Relaxed surfaces of NTi2Ge3 (P63/mmc)

Miller indices refer to the conventional cell with roughly a = 3.0 Å, c = 23.2 Å. A slab's termination, or an adsorbate's site, needn't be the most stable one. Unless it was free, the lattice is the bulk crystal's, which may come from another functional.

A (0001) slab (6 Ge, 2 N and 4 Ti atoms), relaxed in PBEsol with the first 7 atoms held:
12
Lattice="2.956 0 0 -1.478 2.56 0 0 0 35.3633" pbc="T T F"
Ti 0 1.707 11.762
Ge 1.478 0.853 13.835
Ge 1.478 0.853 16.399
Ge 1.478 0.853 18.964
Ti 0 1.707 21.037
N 0 0 22.206
Ti 1.478 0.853 23.376
Ge 0 1.707 7.191
Ti 1.478 0.853 9.44
N 0 0 10.584
Ge 0 1.707 25.444
Ge 0 1.707 27.956
